Relaxed structures from a DFT study of an O vacancy near the interface of monoclinic ZrO2(001) on amorphous SiO2

They can include metastable forms and reference structures, such as a clean host or a free molecule. Learned potentials proposed many of the starting structures, and made any amorphous part.

A periodic cell (O177Si39Zr50, charge +2), relaxed in r2SCAN:
266
Lattice="11.5549 0 0 0.1303 11.6515 0 0 0 26.6745" pbc="T T T"
O 10.613 1.858 0.128
O 0.544 4.134 0.069
O 2.924 8.71 0.117
O 8.026 8.917 0.095
O 3.495 11.434 0.067
O 1.168 6.828 0.198
O 6.264 4.208 0.312
O 2.816 2.321 0.482
O 9.749 5.401 0.516
O 0.624 9.415 0.513
O 7.532 0.279 0.621
Zr 5.758 11.509 0.686
O 5.483 7.081 0.798
Zr 10.106 9.101 0.993
Zr 3.558 6.837 1.055
Zr 0.824 2.27 1.26
Zr 7.871 4.535 1.259
Zr 9.212 0.804 1.418
Zr 4.811 3.229 1.389
Zr 0.158 5.652 1.599
Zr 2.461 10.201 1.566
Zr 6.889 8.055 1.675
O 1.244 0.345 1.807
O 8.416 2.723 1.841
O 3.705 4.923 1.804
O 5.944 9.825 1.902
O 10.762 7.441 2.032
O 5.536 1.48 2.358
O 10.228 10.797 2.418
O 7.825 6.229 2.484
O 0.939 3.833 2.574
O 3.34 8.464 2.608
O 8.711 8.745 2.738
O 10.935 1.769 2.781
O 1.78 6.341 2.807
O 3.933 11.072 2.794
O 6.374 4.052 2.85
O 3.562 2.864 3.241
O 10.418 5.171 3.239
O 8.204 0.569 3.303
O 1.272 9.83 3.285
O 5.948 7.653 3.52
Zr 0.242 0.017 3.698
Zr 7.226 2.327 3.729
Zr 2.677 4.654 3.741
Zr 9.594 7.047 3.744
Zr 4.911 9.443 3.787
Zr 4.024 1.076 4.049
Zr 8.762 10.403 4.116
Zr 10.967 3.401 4.185
Zr 6.394 5.748 4.193
Zr 1.814 8.022 4.157
O 1.981 0.771 4.473
O 4.389 5.421 4.528
O 6.744 10.111 4.507
O 8.956 3.057 4.556
O 11.351 7.611 4.608
O 5.916 1.34 5.065
O 10.647 10.653 5.082
O 1.331 3.673 5.151
O 8.298 5.992 5.152
O 3.693 8.328 5.203
O 11.275 1.49 5.396
O 6.684 3.815 5.434
O 9.059 8.464 5.415
O 4.447 10.819 5.399
O 2.111 6.133 5.45
O 3.636 2.099 5.944
O 1.394 9.09 5.949
O 10.595 4.455 5.995
O 8.369 11.433 5.96
O 6.022 6.667 6.097
Zr 1.63 1.754 6.349
Zr 8.568 4.098 6.397
Zr 3.982 6.414 6.431
Zr 10.966 8.701 6.393
Zr 6.363 11.063 6.351
Zr 10.004 0.43 6.747
Zr 5.374 2.779 6.757
Zr 0.799 5.114 6.823
Zr 7.78 7.421 6.822
Zr 3.158 9.742 6.789
O 2.22 11.565 7.142
O 9.091 2.279 7.206
O 4.43 4.579 7.213
O 6.809 9.216 7.17
O 11.441 6.923 7.29
O 6.268 1.079 7.712
O 10.983 10.382 7.701
O 1.677 3.399 7.789
O 8.652 5.72 7.826
O 4.048 8.041 7.828
O 0.135 1.299 8.034
O 4.853 10.611 8.01
O 7.099 3.66 8.052
O 2.487 5.976 8.095
O 9.457 8.266 8.095
O 8.888 0.09 8.569
O 4.305 2.443 8.621
O 2.019 9.374 8.556
O 11.244 4.749 8.688
O 6.719 7.099 8.744
Zr 7.999 1.902 8.962
Zr 3.35 4.244 9.039
Zr 5.73 8.89 9.015
Zr 1.131 11.21 8.965
Zr 10.336 6.58 9.125
Zr 4.751 0.605 9.357
Zr 0.18 2.926 9.442
Zr 9.465 9.935 9.396
Zr 7.17 5.264 9.468
Zr 2.52 7.628 9.498
O 2.759 0.199 9.82
O 7.477 9.6 9.813
O 5.155 4.935 9.925
O 9.738 2.455 9.97
O 0.54 7.199 9.977
O 6.654 0.852 10.318
O 11.346 10.21 10.281
O 2.049 3.185 10.424
O 9.025 5.46 10.488
O 4.444 7.799 10.474
O 7.42 3.331 10.604
O 5.21 10.308 10.615
O 0.501 0.999 10.653
O 2.853 5.626 10.689
O 9.774 7.984 10.824
O 4.382 1.606 11.207
O 2.12 8.976 11.179
O 9.052 11.07 11.207
O 11.346 3.945 11.339
O 6.761 6.207 11.592
Zr 2.359 1.212 11.665
Zr 9.306 3.698 11.66
Zr 4.755 5.979 11.666
Zr 7.137 10.55 11.688
Zr 6.214 2.228 11.847
Zr 0.113 8.363 11.772
Zr 10.715 -0.001 11.904
Zr 3.86 9.573 11.985
Zr 1.582 4.62 12.113
Zr 8.483 7.101 12.412
O 5.068 3.863 12.535
O 7.631 8.851 12.48
O 1.463 6.929 12.576
O 3.102 11.268 12.557
O 11.097 9.951 12.812
O 9.757 1.691 12.884
O 7.294 0.694 12.973
O 2.612 2.917 13.032
O 7.707 3.111 13.14
O 3.976 7.838 13.134
O 9.428 5.041 13.187
O 5.533 10.608 13.209
O 0.722 0.63 13.285
O 3.32 5.463 13.308
O 10.552 7.195 13.318
Si 4.103 3.143 13.637
Si 2.704 6.934 13.611
Si 8.356 1.731 13.684
O 4.831 1.61 13.842
O 0.473 4.868 13.752
Si 10.68 5.69 14.009
O 1.606 9.81 14.333
Si 5.093 0.026 14.368
O 7.961 7.025 14.47
Si 0.863 11.298 14.547
O 4.26 3.813 15.082
O 2.188 7.325 15.106
O 10.909 11.104 15.184
O 8.336 1.659 15.323
O 4.062 11.085 15.307
O 6.273 0.127 15.507
O 9.1 9.182 15.548
O 10.46 5.572 15.623
Si 1.599 8.749 15.573
Si 8.274 7.818 15.787
O 1.556 0.202 15.863
O 11.63 8.726 16.104
Si 10.457 9.848 16.083
Si 7.047 1.312 16.234
Si 2.933 10.986 16.428
Si 4.646 3.283 16.532
O 6.859 8.415 16.539
O 6.106 2.575 16.577
O 2.564 9.419 16.702
O 3.451 2.322 17.003
O 8.88 6.949 17.061
Si 10.194 5.96 17.151
O 4.622 7.109 17.257
O 4.683 4.551 17.506
Si 5.97 7.804 17.646
O 10.154 10.342 17.598
O 7.504 0.728 17.733
O 11.47 6.752 17.776
O 3.366 11.56 17.879
Si 3.981 5.833 18.127
O 2.4 5.918 18.119
O 10 4.715 18.218
Si 3.018 1.461 18.282
O 1.512 1.798 18.711
Si 1.049 6.437 18.87
Si 10.293 10.67 19.147
Si 7.445 11.64 19.096
O 6.331 7.851 19.187
O 10.918 0.395 19.404
O 4.061 1.776 19.479
O 4.611 5.959 19.595
Si 10.672 4.415 19.699
O 1.404 7.763 19.709
O 8.697 10.897 19.67
O 0.499 5.256 19.819
O 6.061 11.553 19.83
Si 0.404 1.544 19.866
O 11.05 2.869 19.993
O 10.943 9.467 19.98
O 7.232 5.673 20.319
Si 5.928 6.604 20.258
O 1.894 10.227 20.479
Si 4.807 0.92 20.613
Si 0.837 8.991 20.578
O 9.664 4.907 20.855
O 1.2 1.038 21.201
O 5.828 1.9 21.355
O 3.706 0.095 21.462
Si 8.232 5.146 21.523
Si 2.228 11.372 21.598
O 5.448 7.037 21.721
O 5.181 4.372 22.049
O 7.671 3.713 22.08
O 0.652 8.588 22.125
Si 6.181 3.131 22.362
O 8.264 6.303 22.662
Si 5.029 5.837 22.767
O 1.794 10.745 23.037
O 3.542 5.96 23.29
Si 0.823 9.466 23.485
O 6.004 2.472 23.823
O 6.073 5.895 23.986
Si 7.464 6.701 24.048
O 10.935 9.958 23.981
O 7.179 8.262 24.292
O 10.217 0.722 24.402
O 1.733 4.646 24.43
O 11.307 3.015 24.494
O 8.414 10.471 24.527
O 3.541 1.457 24.625
Si 3.213 5.19 24.697
O 1.413 8.544 24.662
O 10.847 5.566 24.805
Si 4.822 2.445 24.929
Si 9.931 10.867 24.86
O 4.205 3.929 24.959
Si 0.336 4.386 25.136
Si 11.192 1.63 25.28
O 8.289 6.11 25.299
Si 7.381 9.506 25.343
O 1.142 1.067 25.696
O 6.053 10.31 25.749
Si 9.818 6.301 25.815
O 3.441 6.189 25.881
Si 2.772 1.105 26.021
O 10.254 7.819 26.038
Si 1.421 8.313 26.267
O 5.299 1.869 26.375
O 10.082 10.856 26.474

A periodic cell (O177Si39Zr50, charge +1, net moment 1 μB), relaxed in r2SCAN:
266
Lattice="11.5549 0 0 0.1303 11.6515 0 0 0 26.6745" pbc="T T T"
O 10.604 1.853 0.121
O 0.549 4.122 0.062
O 2.922 8.696 0.113
O 8.027 8.914 0.104
O 3.486 11.415 0.065
O 1.166 6.817 0.186
O 6.247 4.185 0.304
O 2.809 2.299 0.485
O 9.759 5.376 0.534
O 0.621 9.402 0.503
O 7.527 0.271 0.616
Zr 5.754 11.495 0.675
O 5.484 7.062 0.803
Zr 3.555 6.821 1.042
Zr 10.104 9.089 0.989
Zr 7.856 4.526 1.244
Zr 0.816 2.258 1.254
Zr 9.208 0.794 1.412
Zr 4.798 3.211 1.379
Zr 0.16 5.641 1.594
Zr 2.455 10.186 1.563
Zr 6.888 8.044 1.675
O 1.235 0.331 1.801
O 8.409 2.717 1.829
O 3.694 4.908 1.795
O 5.937 9.812 1.897
O 10.765 7.432 2.03
O 5.531 1.468 2.354
O 10.223 10.787 2.415
O 7.825 6.216 2.477
O 0.938 3.82 2.569
O 3.338 8.453 2.604
O 8.711 8.734 2.736
O 10.929 1.76 2.775
O 6.37 4.045 2.842
O 1.78 6.331 2.802
O 3.927 11.06 2.79
O 3.562 2.854 3.241
O 10.429 5.165 3.245
O 8.204 0.562 3.298
O 1.268 9.818 3.282
O 5.952 7.644 3.522
Zr 0.24 0.008 3.694
Zr 7.223 2.321 3.721
Zr 2.675 4.644 3.737
Zr 9.595 7.036 3.741
Zr 4.908 9.434 3.782
Zr 4.024 1.064 4.046
Zr 8.761 10.393 4.112
Zr 10.966 3.391 4.183
Zr 6.394 5.736 4.19
Zr 1.814 8.01 4.155
O 1.979 0.765 4.464
O 8.953 3.051 4.546
O 4.388 5.413 4.519
O 6.742 10.106 4.496
O 11.351 7.602 4.604
O 5.917 1.332 5.058
O 1.331 3.663 5.145
O 8.299 5.982 5.147
O 10.646 10.644 5.077
O 3.693 8.318 5.199
O 11.273 1.48 5.389
O 6.684 3.806 5.428
O 2.111 6.122 5.445
O 9.059 8.454 5.41
O 4.445 10.81 5.39
O 3.636 2.084 5.941
O 1.394 9.074 5.945
O 10.595 4.438 5.995
O 8.368 11.418 5.955
O 6.022 6.651 6.094
Zr 1.628 1.744 6.347
Zr 6.361 11.051 6.346
Zr 8.567 4.087 6.397
Zr 3.981 6.403 6.429
Zr 10.965 8.687 6.391
Zr 10.002 0.418 6.746
Zr 5.375 2.769 6.755
Zr 0.799 5.103 6.825
Zr 7.78 7.408 6.82
Zr 3.157 9.731 6.787
O 2.213 11.551 7.126
O 9.087 2.266 7.197
O 4.431 4.57 7.206
O 6.802 9.2 7.154
O 11.438 6.91 7.283
O 6.267 1.066 7.702
O 10.983 10.369 7.695
O 1.679 3.386 7.782
O 8.653 5.708 7.818
O 4.049 8.027 7.822
O 0.133 1.288 8.025
O 4.852 10.601 7.996
O 7.101 3.649 8.051
O 2.488 5.963 8.09
O 9.455 8.255 8.088
O 8.894 0.082 8.563
O 4.311 2.438 8.613
O 2.024 9.365 8.552
O 11.249 4.74 8.684
O 6.726 7.09 8.744
Zr 8.002 1.892 8.964
Zr 3.355 4.237 9.04
Zr 5.732 8.88 9.01
Zr 1.13 11.201 8.961
Zr 10.331 6.57 9.129
Zr 4.75 0.596 9.349
Zr 0.179 2.915 9.442
Zr 9.47 9.921 9.397
Zr 7.175 5.253 9.476
Zr 2.524 7.617 9.502
O 2.756 0.205 9.795
O 7.476 9.607 9.787
O 5.161 4.924 9.926
O 9.737 2.445 9.963
O 0.542 7.185 9.966
O 6.653 0.845 10.309
O 11.352 10.202 10.273
O 2.051 3.178 10.414
O 9.034 5.432 10.47
O 4.455 7.789 10.468
O 0.498 0.989 10.643
O 7.42 3.318 10.607
O 5.205 10.3 10.594
O 2.864 5.617 10.684
O 9.775 7.976 10.813
O 4.382 1.597 11.191
O 2.126 8.956 11.17
O 9.055 11.062 11.195
O 11.346 3.923 11.336
O 6.768 6.184 11.608
Zr 2.357 1.206 11.658
Zr 9.306 3.688 11.668
Zr 4.761 5.963 11.681
Zr 7.131 10.555 11.67
Zr 0.111 8.343 11.768
Zr 6.21 2.218 11.851
Zr 10.847 11.637 11.908
Zr 3.872 9.551 11.979
Zr 1.585 4.61 12.115
O 7.6 8.847 12.442
O 5.063 3.846 12.541
Zr 8.475 7.109 12.468
O 3.098 11.247 12.516
O 1.471 6.906 12.555
O 11.08 9.93 12.796
O 9.753 1.675 12.886
O 7.294 0.685 12.956
O 2.612 2.906 13.025
O 7.705 3.096 13.144
O 3.981 7.808 13.115
O 9.426 5.026 13.192
O 5.525 10.601 13.175
O 0.745 0.634 13.258
O 3.316 5.447 13.312
O 10.567 7.17 13.295
Si 2.7 6.921 13.609
Si 8.351 1.713 13.69
Si 4.1 3.122 13.65
O 0.471 4.85 13.738
O 4.81 1.58 13.824
Si 10.681 5.675 14.017
O 1.603 9.824 14.313
Si 5.208 11.646 14.358
O 8.037 7.099 14.482
Si 0.899 11.327 14.544
O 4.264 3.787 15.089
O 2.154 7.334 15.079
O 10.938 11.162 15.154
O 8.323 1.626 15.324
O 4.055 11.013 15.274
O 6.26 0.107 15.474
O 9.052 9.33 15.497
O 10.482 5.543 15.624
Si 1.552 8.754 15.552
O 1.605 0.228 15.841
Si 8.27 7.937 15.816
O 11.562 8.731 16.015
Si 10.44 9.907 16.041
Si 7.026 1.274 16.233
Si 2.945 10.955 16.423
O 6.095 2.54 16.576
Si 4.645 3.282 16.557
O 6.894 8.432 16.588
O 2.477 9.423 16.706
O 3.448 2.305 17.002
O 9.073 7.129 17.022
Si 10.275 6.037 17.137
O 4.642 7.154 17.332
O 4.68 4.529 17.529
Si 6.24 7.385 17.633
O 10.221 10.403 17.569
O 7.464 0.649 17.715
O 11.614 6.752 17.715
O 3.406 11.535 17.858
O 10.021 4.823 18.235
O 2.466 5.871 18.19
Si 4.061 5.87 18.155
Si 3.026 1.428 18.272
O 1.506 1.713 18.694
Si 1.126 6.443 18.878
Si 10.288 10.669 19.134
Si 7.4 11.524 19.059
O 6.369 7.864 19.226
O 10.862 0.409 19.471
O 4.057 1.747 19.479
O 4.672 5.907 19.646
O 8.679 10.821 19.629
Si 10.689 4.464 19.702
O 1.45 7.787 19.707
O 6.045 11.513 19.845
Si 0.394 1.547 19.859
O 11.091 2.908 19.932
O 0.496 5.324 19.857
O 10.955 9.46 19.946
Si 5.983 6.64 20.249
O 7.26 5.654 20.387
O 1.88 10.263 20.479
Si 4.809 0.897 20.613
Si 0.849 9.004 20.557
O 9.687 4.867 20.899
O 1.19 1.067 21.211
O 5.832 1.873 21.361
O 3.696 0.106 21.485
Si 8.25 5.115 21.559
Si 2.217 11.398 21.6
O 5.494 7.025 21.745
O 7.686 3.677 22.12
O 5.182 4.335 22.072
O 0.651 8.605 22.11
Si 6.188 3.103 22.365
Si 5.048 5.82 22.747
O 8.308 6.244 22.736
O 1.778 10.763 23.041
O 3.558 5.943 23.279
Si 0.821 9.471 23.472
O 5.996 2.44 23.83
O 6.066 5.859 24.002
O 10.931 9.947 23.986
Si 7.458 6.655 24.077
O 7.187 8.224 24.316
O 10.206 0.713 24.402
O 1.724 4.668 24.424
O 11.321 3.001 24.488
O 8.409 10.453 24.529
O 3.527 1.435 24.623
Si 3.219 5.182 24.68
O 1.411 8.544 24.651
O 10.82 5.539 24.812
Si 4.81 2.424 24.922
Si 9.925 10.855 24.857
O 4.18 3.902 24.973
Si 0.334 4.378 25.13
Si 11.187 1.619 25.274
Si 7.38 9.482 25.342
O 8.256 6.081 25.366
O 1.132 1.049 25.702
O 6.051 10.287 25.749
Si 9.803 6.276 25.831
O 3.447 6.178 25.873
Si 2.763 1.085 26.02
O 10.239 7.795 26.044
Si 1.42 8.304 26.253
O 5.282 1.844 26.372
O 10.078 10.848 26.472

A periodic cell (O177Si39Zr50, charge +2), relaxed in HSE06:
266
Lattice="11.5549 0 0 0.1303 11.6515 0 0 0 26.6745" pbc="T T T"
O 0.528 4.121 0.104
O 8.015 8.898 0.11
O 3.496 11.429 0.106
O 10.611 1.837 0.164
O 1.164 6.818 0.23
O 2.908 8.701 0.151
O 6.268 4.189 0.355
O 2.814 2.314 0.529
O 9.722 5.384 0.53
O 0.612 9.399 0.545
O 7.533 0.274 0.653
Zr 5.773 11.501 0.691
O 5.463 7.089 0.838
Zr 10.098 9.087 1.008
Zr 3.547 6.832 1.075
Zr 0.819 2.258 1.286
Zr 7.861 4.518 1.299
Zr 4.811 3.224 1.426
Zr 9.205 0.798 1.451
Zr 0.145 5.646 1.622
Zr 2.454 10.195 1.595
Zr 6.875 8.054 1.696
O 1.238 0.336 1.831
O 3.707 4.92 1.831
O 8.407 2.709 1.868
O 5.929 9.82 1.911
O 10.741 7.422 2.046
O 5.523 1.476 2.379
O 10.213 10.793 2.435
O 7.808 6.224 2.5
O 0.929 3.826 2.592
O 3.326 8.46 2.629
O 8.708 8.737 2.746
O 10.941 1.762 2.798
O 1.771 6.33 2.819
O 3.918 11.056 2.827
O 6.379 4.041 2.877
O 8.207 0.566 3.326
O 3.57 2.865 3.267
O 10.418 5.167 3.256
O 1.272 9.828 3.304
O 5.949 7.655 3.535
Zr 0.24 0.008 3.708
Zr 7.225 2.318 3.745
Zr 2.674 4.65 3.745
Zr 9.588 7.039 3.75
Zr 4.904 9.437 3.795
Zr 4.017 1.069 4.061
Zr 8.756 10.395 4.126
Zr 10.964 3.394 4.199
Zr 6.385 5.747 4.206
Zr 1.806 8.014 4.168
O 1.974 0.777 4.476
O 4.384 5.424 4.532
O 6.74 10.113 4.508
O 8.953 3.059 4.559
O 11.343 7.615 4.606
O 5.907 1.336 5.07
O 10.637 10.652 5.084
O 1.322 3.669 5.157
O 8.286 5.988 5.156
O 3.68 8.325 5.207
O 11.275 1.477 5.397
O 6.688 3.8 5.439
O 2.112 6.12 5.447
O 9.062 8.449 5.415
O 4.453 10.802 5.402
O 3.634 2.075 5.95
O 10.593 4.436 5.998
O 1.39 9.064 5.955
O 8.368 11.409 5.966
O 6.018 6.655 6.096
Zr 1.628 1.744 6.342
Zr 6.362 11.051 6.343
Zr 8.566 4.088 6.39
Zr 3.979 6.405 6.422
Zr 10.964 8.688 6.386
Zr 9.999 0.421 6.743
Zr 5.369 2.771 6.753
Zr 0.796 5.104 6.819
Zr 7.776 7.41 6.82
Zr 3.154 9.735 6.785
O 2.203 11.547 7.12
O 9.077 2.261 7.189
O 4.42 4.566 7.197
O 6.802 9.2 7.157
O 11.429 6.907 7.274
O 6.261 1.071 7.701
O 10.976 10.374 7.688
O 1.673 3.392 7.779
O 8.645 5.714 7.815
O 4.041 8.034 7.815
O 0.14 1.29 8.02
O 7.108 3.651 8.038
O 4.86 10.601 7.995
O 2.492 5.964 8.077
O 9.463 8.256 8.085
O 2.031 9.375 8.547
O 8.901 0.088 8.563
O 4.317 2.442 8.608
O 11.252 4.743 8.673
O 6.725 7.093 8.728
Zr 8 1.894 8.939
Zr 1.13 11.202 8.938
Zr 3.351 4.234 9.014
Zr 5.735 8.879 8.989
Zr 10.338 6.567 9.103
Zr 4.754 0.598 9.334
Zr 0.18 2.919 9.425
Zr 9.467 9.93 9.378
Zr 7.171 5.255 9.45
Zr 2.519 7.62 9.475
O 2.759 0.213 9.773
O 7.48 9.6 9.785
O 9.738 2.459 9.936
O 5.157 4.936 9.896
O 0.541 7.194 9.946
O 6.653 0.848 10.294
O 11.345 10.206 10.251
O 2.043 3.183 10.396
O 4.442 7.791 10.441
O 9.021 5.44 10.458
O 0.507 0.982 10.632
O 7.423 3.317 10.572
O 5.217 10.288 10.586
O 2.859 5.612 10.661
O 9.786 7.955 10.805
O 4.386 1.592 11.169
O 2.128 8.937 11.152
O 9.062 11.034 11.192
O 11.347 3.927 11.308
Zr 2.37 1.195 11.619
Zr 9.309 3.686 11.62
Zr 4.758 5.971 11.625
O 6.759 6.198 11.563
Zr 0.117 8.333 11.742
Zr 7.144 10.53 11.654
Zr 6.216 2.216 11.813
Zr 3.865 9.55 11.942
Zr 10.86 11.618 11.879
Zr 1.584 4.603 12.08
Zr 8.481 7.091 12.394
O 7.63 8.832 12.439
O 5.076 3.851 12.499
O 3.092 11.239 12.48
O 1.46 6.904 12.554
O 9.753 1.648 12.85
O 11.129 9.924 12.773
O 7.283 0.679 12.935
O 2.617 2.899 12.979
O 7.721 3.085 13.084
O 9.423 5.021 13.149
O 3.981 7.811 13.079
O 5.529 10.592 13.169
O 0.714 0.596 13.262
O 3.323 5.442 13.263
O 10.548 7.164 13.284
Si 8.354 1.707 13.644
Si 4.104 3.129 13.588
Si 2.712 6.913 13.571
O 0.47 4.843 13.706
O 4.85 1.604 13.776
Si 10.677 5.659 13.973
Si 5.104 0.026 14.314
O 1.619 9.792 14.311
O 7.972 7.018 14.444
Si 0.851 11.262 14.521
O 4.232 3.769 15.045
O 2.225 7.318 15.07
O 10.905 11.043 15.165
O 4.048 11.141 15.248
O 8.314 1.659 15.284
O 6.27 0.121 15.466
O 10.47 5.526 15.591
Si 1.644 8.74 15.552
O 9.14 9.105 15.604
O 1.533 0.178 15.838
Si 8.286 7.755 15.791
O 0.138 8.71 16.125
Si 10.494 9.801 16.102
Si 7.031 1.308 16.2
Si 2.941 10.999 16.382
O 6.08 2.562 16.55
Si 4.629 3.288 16.505
O 6.872 8.348 16.545
O 2.628 9.422 16.653
O 3.432 2.367 17.036
O 8.864 6.843 17.04
Si 10.195 5.882 17.126
O 4.589 7.14 17.281
O 4.684 4.593 17.427
O 10.206 10.319 17.609
O 7.48 0.721 17.702
Si 5.965 7.778 17.655
O 11.451 6.694 17.76
O 3.378 11.576 17.829
Si 3.966 5.832 18.111
O 2.386 5.906 18.131
O 10.015 4.639 18.196
Si 3.014 1.457 18.283
O 1.507 1.764 18.724
Si 1.022 6.407 18.869
Si 7.44 11.642 19.069
O 6.326 7.811 19.192
Si 10.295 10.653 19.157
O 10.911 0.376 19.426
O 4.05 1.745 19.49
O 4.611 5.91 19.574
O 8.689 10.893 19.633
Si 10.663 4.371 19.693
O 1.349 7.734 19.713
O 0.478 5.228 19.818
O 6.072 11.561 19.825
Si 0.408 1.513 19.883
O 11.058 2.838 20.016
O 10.919 9.459 20.018
O 7.208 5.633 20.325
Si 5.91 6.564 20.255
O 1.884 10.181 20.493
Si 4.801 0.895 20.621
Si 0.81 8.961 20.6
O 9.635 4.863 20.829
O 1.208 0.996 21.209
O 5.799 1.879 21.384
O 3.707 0.048 21.456
Si 8.216 5.114 21.521
Si 2.231 11.328 21.602
O 5.413 7.004 21.708
O 7.653 3.689 22.093
O 5.168 4.35 22.075
O 0.639 8.56 22.148
Si 6.165 3.108 22.385
O 8.257 6.284 22.645
Si 5.017 5.82 22.778
O 1.801 10.707 23.043
O 3.538 5.943 23.319
Si 0.821 9.443 23.503
O 5.991 2.455 23.847
O 6.075 5.904 23.979
Si 7.471 6.697 24.034
O 10.94 9.951 23.995
O 7.189 8.256 24.293
O 10.228 0.707 24.437
O 11.302 3.004 24.533
O 1.736 4.626 24.473
O 8.422 10.456 24.542
O 3.534 1.453 24.667
Si 3.214 5.178 24.728
O 1.401 8.535 24.693
O 10.856 5.556 24.839
Si 9.935 10.852 24.881
Si 4.817 2.437 24.96
O 4.21 3.922 24.988
Si 0.335 4.372 25.172
Si 11.193 1.621 25.318
O 8.3 6.103 25.275
Si 7.386 9.493 25.354
O 1.145 1.078 25.746
Si 9.81 6.285 25.833
O 6.067 10.309 25.763
O 3.435 6.176 25.913
Si 2.777 1.103 26.068
O 10.244 7.799 26.074
Si 1.408 8.302 26.298
O 5.288 1.862 26.407
O 10.073 10.83 26.493
